Relaxed structures from a DFT study of Al(CH3)3 adsorbed on Al/Rh-terminated RhAl(110)

They can include metastable forms and reference structures, such as a clean host or a free molecule. Learned potentials proposed many of the starting structures, and made any amorphous part.

A slab (Al33C3H9Rh32), relaxed in rev-vdW-DF2 with the first 32 atoms held:
77
Lattice="10.3569 0 0 -3.4523 9.7646 0 0 0 25" pbc="T T F"
Rh 0.863 1.221 6
Al 3.452 1.221 6
Rh 6.042 1.221 6
Al 8.631 1.221 6
Al 0 3.662 6
Rh 2.589 3.662 6
Al 5.178 3.662 6
Rh 7.768 3.662 6
Rh -0.863 6.103 6
Al 1.726 6.103 6
Rh 4.315 6.103 6
Al 6.905 6.103 6
Al -1.726 8.544 6
Rh 0.863 8.544 6
Al 3.452 8.544 6
Rh 6.042 8.544 6
Al 0 0 8.114
Rh 2.589 0 8.114
Al 5.178 0 8.114
Rh 7.768 0 8.114
Rh -0.863 2.441 8.114
Al 1.726 2.441 8.114
Rh 4.315 2.441 8.114
Al 6.905 2.441 8.114
Al -1.726 4.882 8.114
Rh 0.863 4.882 8.114
Al 3.452 4.882 8.114
Rh 6.042 4.882 8.114
Rh -2.589 7.324 8.114
Al 0 7.324 8.114
Rh 2.589 7.324 8.114
Al 5.179 7.324 8.114
Rh 0.854 1.225 10.183
Al 3.451 1.223 10.241
Rh 6.071 1.194 10.206
Rh 2.586 3.664 10.184
Al 5.176 3.664 10.24
Rh 7.773 3.656 10.185
Rh -0.86 6.101 10.184
Al 1.722 6.098 10.238
Rh 4.312 6.106 10.184
Al 6.907 6.103 10.241
Al -1.723 8.542 10.239
Rh 0.867 8.543 10.185
Rh 6.01 8.562 10.202
Al 8.63 1.221 10.27
Al 0.005 3.67 10.257
Al 3.455 8.547 10.281
Rh 2.586 0.005 12.241
Rh 4.313 2.449 12.238
Rh 6.045 4.884 12.243
Rh -2.586 7.327 12.238
Rh -0.859 2.453 12.256
Rh 0.882 4.91 12.262
Rh 2.6 7.341 12.287
Al 5.156 0.013 12.418
Al 1.736 2.458 12.43
Al 6.872 2.462 12.397
Al -1.716 4.902 12.432
Al 5.194 7.307 12.412
Al -3.423 9.743 12.387
Rh 7.798 0.049 12.483
Al 3.458 4.895 12.47
Al 0.007 7.334 12.469
Al 3.305 8.414 14.546
C 8.329 0.524 14.588
H 8.735 1.55 14.607
H 5.652 9.639 15.018
H 4.732 0.307 15.16
H 5.457 6.982 15.206
H 7.482 0.588 15.302
C 4.47 7.227 15.635
C 1.771 9.174 15.573
H 0.991 8.401 15.668
H 3.95 6.27 15.805
H 4.647 7.691 16.621
H 2.109 9.429 16.593

A slab (Al33C3H9Rh32), relaxed in rev-vdW-DF2 with the first 32 atoms held:
77
Lattice="10.3569 0 0 -3.4523 9.7646 0 0 0 25" pbc="T T F"
Rh 0.863 1.221 6
Al 3.452 1.221 6
Rh 6.042 1.221 6
Al 8.631 1.221 6
Al 0 3.662 6
Rh 2.589 3.662 6
Al 5.178 3.662 6
Rh 7.768 3.662 6
Rh -0.863 6.103 6
Al 1.726 6.103 6
Rh 4.315 6.103 6
Al 6.905 6.103 6
Al -1.726 8.544 6
Rh 0.863 8.544 6
Al 3.452 8.544 6
Rh 6.042 8.544 6
Al 0 0 8.114
Rh 2.589 0 8.114
Al 5.178 0 8.114
Rh 7.768 0 8.114
Rh -0.863 2.441 8.114
Al 1.726 2.441 8.114
Rh 4.315 2.441 8.114
Al 6.905 2.441 8.114
Al -1.726 4.882 8.114
Rh 0.863 4.882 8.114
Al 3.452 4.882 8.114
Rh 6.042 4.882 8.114
Rh -2.589 7.324 8.114
Al 0 7.324 8.114
Rh 2.589 7.324 8.114
Al 5.179 7.324 8.114
Rh 0.86 1.224 10.181
Al 3.449 1.216 10.234
Rh 6.05 1.217 10.172
Al 8.634 1.217 10.247
Rh 2.554 3.678 10.209
Al 5.188 3.655 10.233
Rh 7.775 3.655 10.171
Rh -0.83 6.081 10.203
Rh 4.28 6.135 10.211
Al 6.904 6.107 10.234
Al -1.729 8.548 10.24
Rh 0.894 8.52 10.199
Rh 6.041 8.543 10.183
Al 0.001 3.655 10.269
Al 1.725 6.104 10.321
Al 3.459 8.547 10.275
Rh 4.329 2.417 12.235
Rh 6.065 4.879 12.231
Rh -2.581 7.316 12.242
Rh -0.852 9.758 12.238
Rh 7.783 0.007 12.258
Rh 9.491 2.43 12.255
Al 3.544 4.824 12.3
Al 8.597 4.879 12.349
Al 5.18 0.022 12.357
Al 1.742 2.392 12.424
Rh 0.892 4.859 12.448
Al 5.219 7.325 12.431
Al -0.034 7.351 12.365
Al 6.909 2.437 12.453
Rh 2.615 7.318 12.494
Al -3.436 9.756 12.46
Al 2.195 5.783 14.446
H -0.332 4.217 14.472
C 2.324 7.94 14.701
H 1.657 8.813 14.674
C 0.351 4.977 14.889
H 3.302 8.25 15.086
H -0.281 5.806 15.244
H 3.643 4.001 15.629
H 4.536 5.532 15.556
H 1.849 7.384 15.56
C 3.539 5.095 15.718
H 0.793 4.443 15.752
H 3.238 5.314 16.758

A slab (Al33C3H9Rh32), relaxed in rev-vdW-DF2 with the first 32 atoms held:
77
Lattice="10.3569 0 0 -3.4523 9.7646 0 0 0 25" pbc="T T F"
Rh 0.863 1.221 6
Al 3.452 1.221 6
Rh 6.042 1.221 6
Al 8.631 1.221 6
Al 0 3.662 6
Rh 2.589 3.662 6
Al 5.178 3.662 6
Rh 7.768 3.662 6
Rh -0.863 6.103 6
Al 1.726 6.103 6
Rh 4.315 6.103 6
Al 6.905 6.103 6
Al -1.726 8.544 6
Rh 0.863 8.544 6
Al 3.452 8.544 6
Rh 6.042 8.544 6
Al 0 0 8.114
Rh 2.589 0 8.114
Al 5.178 0 8.114
Rh 7.768 0 8.114
Rh -0.863 2.441 8.114
Al 1.726 2.441 8.114
Rh 4.315 2.441 8.114
Al 6.905 2.441 8.114
Al -1.726 4.882 8.114
Rh 0.863 4.882 8.114
Al 3.452 4.882 8.114
Rh 6.042 4.882 8.114
Rh -2.589 7.324 8.114
Al 0 7.324 8.114
Rh 2.589 7.324 8.114
Al 5.179 7.324 8.114
Rh 0.89 1.193 10.209
Rh 6.008 1.242 10.199
Al 8.628 1.217 10.234
Rh 2.631 3.639 10.211
Al -0.009 3.668 10.233
Rh 7.761 3.669 10.172
Rh -0.871 6.108 10.171
Al 1.73 6.104 10.234
Rh 4.315 6.103 10.183
Al 6.9 6.105 10.247
Al 3.457 8.542 10.24
Rh 6.045 8.543 10.181
Rh 0.832 8.568 10.203
Al 3.453 1.22 10.321
Al 5.179 3.669 10.275
Al -1.732 8.543 10.269
Rh 7.758 0.009 12.238
Rh 9.467 2.446 12.235
Rh 0.852 4.903 12.231
Rh 2.58 7.329 12.242
Al 1.641 2.509 12.299
Rh 6.043 4.899 12.257
Al 0.009 7.29 12.349
Rh 7.758 7.317 12.255
Rh 2.558 0.02 12.449
Al 6.924 2.45 12.357
Al 3.441 4.922 12.431
Al 1.764 9.742 12.365
Al 6.853 9.763 12.424
Rh 4.302 2.463 12.494
Al 8.626 4.885 12.453
Al 5.165 7.336 12.46
Al 2.993 1.556 14.445
H -1.087 8.411 14.471
H 6.036 2.098 14.673
C 4.981 2.402 14.702
C -0.608 9.313 14.889
H 4.917 3.42 15.104
H 0.384 9.001 15.252
H 4.636 1.741 15.548
H 0.837 2.322 15.643
H 1.975 3.679 15.554
C 1.902 2.593 15.722
H -1.266 9.551 15.746
H 2.22 2.388 16.759
